Relaxed surfaces of Ho3C3Al (P3m1)

Miller indices refer to the conventional cell with roughly a = 3.5 Å, c = 11.1 Å. A slab's termination, or an adsorbate's site, needn't be the most stable one. Unless it was free, the lattice is the bulk crystal's, which may come from another functional.

A (0001) slab (2 Al, 6 C and 6 Ho atoms), relaxed in r2SCAN+D4 with the first 6 atoms held:
14
Lattice="3.5357 0 0 -1.7678 3.062 0 0 0 34.9711" pbc="T T F"
Ho 0 2.041 12.813
C 1.768 1.021 14.489
Ho 0 0 15.581
Ho 0 2.041 19.39
C 1.768 1.021 20.314
Al 1.768 1.021 22.266
Ho 0 2.041 7.717
C 1.768 1.021 8.595
Al 1.768 1.021 10.546
C 0 0 11.422
C 0 0 23.158
Ho 0 2.041 24.52
C 1.768 1.021 26.236
Ho 0 0 27.291
